Relaxed structures: P-3m1 SrZn2P2(0001) on Fm-3m MgS(100)

7 cells of SrZn2P2(0001) on 8 of MgS(100), with [1-100] along [011]; the film is strained by +4.0% and +2.9% in the plane and −1.8% along its normal. The learned potential PET-MAD placed the film on the substrate, for up to three pairs of terminations. DFT then relaxed up to 6 Å on each side of the interface, with the rest of the substrate held and the rest of the film rigid, and the same atoms of each slab alone.

The interface (56 Mg, 56 P, 56 S, 28 Sr and 56 Zn atoms), relaxed in r2SCAN+rVV10:
252
Lattice="-7.3259 0 0 -3.6629 -14.6518 0 0 0 57.6" pbc="T T F"
S -9.159 -12.824 6.943
S -5.496 -12.824 6.943
S -9.159 -9.161 6.943
S -5.496 -9.161 6.943
S -5.496 -5.498 6.943
S -1.833 -5.498 6.943
S -5.496 -1.835 6.943
S -1.833 -1.835 6.943
Mg -7.329 -10.99 7.126
Mg -3.666 -10.99 7.126
Mg -7.329 -7.327 7.126
Mg -3.666 -7.327 7.126
Mg -7.329 -3.664 7.126
Mg -3.666 -3.664 7.126
Mg -3.666 -0.001 7.126
Mg -0.003 -0.001 7.126
Mg -9.158 -12.821 9.554
Mg -5.495 -12.821 9.554
S -7.327 -10.992 9.634
S -3.664 -10.992 9.634
Mg -9.158 -9.158 9.554
Mg -5.495 -9.158 9.554
S -7.327 -7.329 9.634
S -3.664 -7.329 9.634
Mg -5.495 -5.495 9.554
Mg -1.832 -5.495 9.554
S -7.327 -3.666 9.634
S -3.664 -3.666 9.634
Mg -5.495 -1.832 9.554
Mg -1.832 -1.832 9.554
S -3.664 -0.003 9.634
S -0.001 -0.003 9.634
S -9.157 -12.82 12.198
S -5.494 -12.82 12.198
Mg -7.326 -10.989 12.198
Mg -3.663 -10.989 12.198
S -9.157 -9.157 12.198
S -5.494 -9.157 12.198
Mg -7.326 -7.326 12.198
Mg -3.663 -7.326 12.198
S -5.494 -5.494 12.198
S -1.832 -5.494 12.198
Mg -7.326 -3.663 12.198
Mg -3.663 -3.663 12.198
S -5.494 -1.831 12.198
S -1.831 -1.831 12.198
Mg -3.663 0 12.198
Mg 0 0 12.198
Mg -9.157 -12.82 14.788
Mg -5.494 -12.82 14.788
S -7.326 -10.989 14.788
S -3.663 -10.989 14.788
Mg -9.157 -9.157 14.788
Mg -5.494 -9.157 14.788
S -7.326 -7.326 14.788
S -3.663 -7.326 14.788
Mg -5.494 -5.494 14.788
Mg -1.832 -5.494 14.788
S -7.326 -3.663 14.788
S -3.663 -3.663 14.788
Mg -5.494 -1.831 14.788
Mg -1.831 -1.831 14.788
S -3.663 0 14.788
S 0 0 14.788
S -9.157 -12.82 17.378
S -5.494 -12.82 17.378
Mg -7.326 -10.989 17.378
Mg -3.663 -10.989 17.378
S -9.157 -9.157 17.378
S -5.494 -9.157 17.378
Mg -7.326 -7.326 17.378
Mg -3.663 -7.326 17.378
S -5.494 -5.494 17.378
S -1.832 -5.494 17.378
Mg -7.326 -3.663 17.378
Mg -3.663 -3.663 17.378
S -5.494 -1.831 17.378
S -1.831 -1.831 17.378
Mg -3.663 0 17.378
Mg 0 0 17.378
Mg -9.128 -12.827 19.939
S -3.64 -10.989 19.931
Mg -9.128 -9.151 19.938
Mg -5.529 -12.811 19.977
S -7.355 -10.989 19.969
Mg -5.53 -9.166 19.976
S -7.342 -7.313 19.99
S -3.642 -7.321 19.962
Mg -5.5 -5.515 19.998
Mg -1.812 -5.474 19.97
S -7.317 -3.657 20.016
S -3.653 -3.668 20.016
Mg -5.475 -1.851 19.971
Mg -1.836 -1.811 19.998
S -7.305 -0.004 19.964
S -3.678 -0.013 19.992
Mg -3.698 -10.987 22.403
Mg -3.685 -14.563 22.473
S -5.519 -12.787 22.507
S -5.519 -9.188 22.505
Mg -3.685 -7.413 22.469
S -9.17 -12.82 22.595
S -9.171 -9.158 22.594
S -5.485 -5.576 22.62
S -1.82 -5.458 22.621
Mg -3.675 -3.741 22.625
Mg -7.337 -3.586 22.63
S -5.482 -1.869 22.622
S -1.821 -1.749 22.622
Mg -7.315 -10.989 22.67
Mg -7.328 -7.318 22.663
Mg -3.665 -0.009 22.664
Zn -8.866 -13.041 25.048
Zn -8.866 -8.95 25.047
Zn -5.174 -6.651 25.088
Zn -1.526 -4.851 25.054
Zn -5.188 -2.489 25.055
Zn -1.511 -0.693 25.085
Zn -5.141 -11 25.215
P -7.566 -10.995 25.514
P -7.579 -6.886 25.542
P -3.917 -0.453 25.543
P -3.939 -13.151 25.629
P -3.94 -8.845 25.629
P -3.923 -4.593 25.592
P -7.586 -2.748 25.59
Sr -6.371 -13.102 27.543
Sr -10.017 -10.997 27.529
Sr -6.372 -8.892 27.543
Sr -2.703 -6.8 27.527
Sr -6.364 -4.721 27.545
Sr -2.701 -2.62 27.544
Sr -6.366 -0.542 27.528
P -5.137 -10.997 29.445
P -8.804 -13.091 29.452
P -8.804 -8.903 29.452
P -5.136 -6.809 29.453
P -1.476 -4.719 29.455
P -5.139 -2.623 29.455
P -1.473 -0.533 29.453
Zn -3.918 -13.09 30.098
Zn -7.581 -10.997 30.098
Zn -3.918 -8.904 30.098
Zn -7.581 -6.811 30.098
Zn -3.918 -4.718 30.098
Zn -7.581 -2.624 30.098
Zn -3.918 -0.531 30.098
Zn -8.802 -13.089 31.931
Zn -5.139 -10.996 31.931
Zn -8.802 -8.903 31.931
Zn -5.139 -6.81 31.931
Zn -1.476 -4.717 31.931
Zn -5.139 -2.623 31.931
Zn -1.476 -0.53 31.931
P -3.917 -13.089 32.577
P -7.58 -10.996 32.577
P -3.917 -8.903 32.577
P -7.58 -6.809 32.577
P -3.917 -4.716 32.577
P -7.58 -2.623 32.577
P -3.917 -0.53 32.577
Sr -6.359 -13.089 34.489
Sr -10.022 -10.996 34.489
Sr -6.359 -8.902 34.489
Sr -2.696 -6.809 34.489
Sr -6.359 -4.716 34.489
Sr -2.696 -2.623 34.489
Sr -6.359 -0.53 34.489
P -8.801 -13.087 36.403
P -5.138 -10.994 36.403
P -8.8 -8.901 36.403
P -5.138 -6.808 36.403
P -1.475 -4.715 36.403
P -5.138 -2.622 36.403
P -1.475 -0.528 36.403
Zn -3.918 -13.09 37.046
Zn -7.581 -10.997 37.046
Zn -3.918 -8.904 37.046
Zn -7.581 -6.811 37.046
Zn -3.918 -4.718 37.046
Zn -7.581 -2.624 37.046
Zn -3.918 -0.531 37.046
Zn -8.802 -13.089 38.879
Zn -5.139 -10.996 38.879
Zn -8.802 -8.903 38.879
Zn -5.139 -6.81 38.879
Zn -1.476 -4.717 38.879
Zn -5.139 -2.623 38.879
Zn -1.476 -0.53 38.879
P -3.917 -13.089 39.526
P -7.58 -10.996 39.526
P -3.917 -8.903 39.526
P -7.58 -6.809 39.526
P -3.917 -4.716 39.526
P -7.58 -2.623 39.526
P -3.917 -0.53 39.526
Sr -6.359 -13.089 41.438
Sr -10.022 -10.996 41.438
Sr -6.359 -8.902 41.438
Sr -2.696 -6.809 41.438
Sr -6.359 -4.716 41.438
Sr -2.696 -2.623 41.438
Sr -6.359 -0.53 41.438
P -8.801 -13.087 43.352
P -5.138 -10.994 43.352
P -8.8 -8.901 43.352
P -5.138 -6.808 43.352
P -1.475 -4.715 43.352
P -5.138 -2.622 43.352
P -1.475 -0.528 43.352
Zn -3.918 -13.09 43.995
Zn -7.581 -10.997 43.995
Zn -3.918 -8.904 43.995
Zn -7.581 -6.811 43.995
Zn -3.918 -4.718 43.995
Zn -7.581 -2.624 43.995
Zn -3.918 -0.531 43.995
Zn -8.802 -13.089 45.828
Zn -5.139 -10.996 45.828
Zn -8.802 -8.903 45.828
Zn -5.139 -6.81 45.828
Zn -1.476 -4.717 45.828
Zn -5.139 -2.623 45.828
Zn -1.476 -0.53 45.828
P -3.915 -13.089 46.471
P -7.578 -10.996 46.471
P -3.915 -8.903 46.471
P -7.578 -6.81 46.471
P -3.915 -4.717 46.471
P -7.578 -2.624 46.471
P -3.915 -0.53 46.471
Sr -6.354 -13.089 48.367
Sr -10.017 -10.995 48.367
Sr -6.354 -8.902 48.367
Sr -2.691 -6.809 48.367
Sr -6.354 -4.716 48.367
Sr -2.691 -2.623 48.367
Sr -6.354 -0.53 48.367
P -8.799 -13.088 50.385
P -5.136 -10.995 50.385
P -8.799 -8.902 50.385
P -5.136 -6.809 50.385
P -1.473 -4.716 50.385
P -5.136 -2.623 50.385
P -1.473 -0.53 50.385
Zn -3.913 -13.087 50.705
Zn -7.576 -10.994 50.705
Zn -3.913 -8.901 50.705
Zn -7.576 -6.808 50.705
Zn -3.913 -4.715 50.705
Zn -7.576 -2.622 50.705
Zn -3.913 -0.528 50.705

The strained slab of P-3m1 SrZn2P2(0001) alone (56 P, 28 Sr and 56 Zn atoms), relaxed in r2SCAN+rVV10:
140
Lattice="-7.3259 0 0 -3.6629 -14.6518 0 0 0 40.32" pbc="T T F"
Zn -8.809 -13.09 7.418
Zn -5.146 -10.997 7.418
Zn -8.809 -8.904 7.418
Zn -5.146 -6.811 7.418
Zn -1.483 -4.718 7.418
Zn -5.146 -2.625 7.418
Zn -1.483 -0.532 7.418
P -3.924 -13.091 7.738
P -7.587 -10.998 7.738
P -3.924 -8.905 7.738
P -7.587 -6.812 7.738
P -3.924 -4.719 7.738
P -7.587 -2.626 7.738
P -3.924 -0.533 7.738
Sr -6.366 -13.09 9.757
Sr -10.029 -10.997 9.757
Sr -6.366 -8.904 9.757
Sr -2.703 -6.811 9.757
Sr -6.366 -4.718 9.757
Sr -2.703 -2.624 9.757
Sr -6.366 -0.531 9.757
P -8.801 -13.091 11.653
P -5.138 -10.998 11.653
P -8.801 -8.905 11.653
P -5.138 -6.811 11.653
P -1.475 -4.718 11.653
P -5.138 -2.625 11.653
P -1.475 -0.532 11.653
Zn -3.914 -13.091 12.295
Zn -7.577 -10.998 12.295
Zn -3.914 -8.905 12.295
Zn -7.577 -6.811 12.295
Zn -3.914 -4.718 12.295
Zn -7.577 -2.625 12.295
Zn -3.914 -0.532 12.295
Zn -8.798 -13.09 14.128
Zn -5.135 -10.997 14.128
Zn -8.798 -8.903 14.128
Zn -5.135 -6.81 14.128
Zn -1.472 -4.717 14.128
Zn -5.135 -2.624 14.128
Zn -1.472 -0.531 14.128
P -3.914 -13.09 14.774
P -7.576 -10.996 14.774
P -3.914 -8.903 14.774
P -7.576 -6.81 14.774
P -3.914 -4.717 14.774
P -7.576 -2.624 14.774
P -3.914 -0.531 14.774
Sr -6.355 -13.089 16.687
Sr -10.018 -10.996 16.687
Sr -6.355 -8.903 16.687
Sr -2.692 -6.81 16.687
Sr -6.355 -4.717 16.687
Sr -2.692 -2.624 16.687
Sr -6.355 -0.531 16.687
P -8.797 -13.088 18.601
P -5.134 -10.995 18.601
P -8.797 -8.902 18.601
P -5.134 -6.809 18.601
P -1.471 -4.715 18.601
P -5.134 -2.622 18.601
P -1.471 -0.529 18.601
Zn -3.914 -13.091 19.244
Zn -7.577 -10.998 19.244
Zn -3.914 -8.905 19.244
Zn -7.577 -6.811 19.244
Zn -3.914 -4.718 19.244
Zn -7.577 -2.625 19.244
Zn -3.914 -0.532 19.244
Zn -8.798 -13.09 21.077
Zn -5.135 -10.997 21.077
Zn -8.798 -8.903 21.077
Zn -5.135 -6.81 21.077
Zn -1.472 -4.717 21.077
Zn -5.135 -2.624 21.077
Zn -1.472 -0.531 21.077
P -3.914 -13.09 21.723
P -7.576 -10.996 21.723
P -3.914 -8.903 21.723
P -7.576 -6.81 21.723
P -3.914 -4.717 21.723
P -7.576 -2.624 21.723
P -3.914 -0.531 21.723
Sr -6.355 -13.089 23.635
Sr -10.018 -10.996 23.635
Sr -6.355 -8.903 23.635
Sr -2.692 -6.81 23.635
Sr -6.355 -4.717 23.635
Sr -2.692 -2.624 23.635
Sr -6.355 -0.531 23.635
P -8.797 -13.088 25.549
P -5.134 -10.995 25.549
P -8.797 -8.902 25.549
P -5.134 -6.809 25.549
P -1.471 -4.715 25.549
P -5.134 -2.622 25.549
P -1.471 -0.529 25.549
Zn -3.914 -13.091 26.192
Zn -7.577 -10.998 26.192
Zn -3.914 -8.905 26.192
Zn -7.577 -6.811 26.192
Zn -3.914 -4.718 26.192
Zn -7.577 -2.625 26.192
Zn -3.914 -0.532 26.192
Zn -8.798 -13.09 28.025
Zn -5.135 -10.997 28.025
Zn -8.798 -8.903 28.025
Zn -5.135 -6.81 28.025
Zn -1.472 -4.717 28.025
Zn -5.135 -2.624 28.025
Zn -1.472 -0.531 28.025
P -3.911 -13.09 28.668
P -7.574 -10.997 28.668
P -3.911 -8.904 28.668
P -7.574 -6.811 28.668
P -3.911 -4.718 28.668
P -7.574 -2.624 28.668
P -3.911 -0.531 28.668
Sr -6.35 -13.089 30.565
Sr -10.013 -10.996 30.565
Sr -6.35 -8.903 30.565
Sr -2.687 -6.81 30.565
Sr -6.35 -4.717 30.565
Sr -2.687 -2.624 30.565
Sr -6.35 -0.531 30.565
P -8.795 -13.089 32.582
P -5.132 -10.996 32.582
P -8.795 -8.903 32.582
P -5.132 -6.81 32.582
P -1.469 -4.717 32.582
P -5.132 -2.624 32.582
P -1.469 -0.53 32.582
Zn -3.909 -13.088 32.902
Zn -7.572 -10.995 32.902
Zn -3.909 -8.902 32.902
Zn -7.572 -6.809 32.902
Zn -3.909 -4.715 32.902
Zn -7.572 -2.622 32.902
Zn -3.909 -0.529 32.902
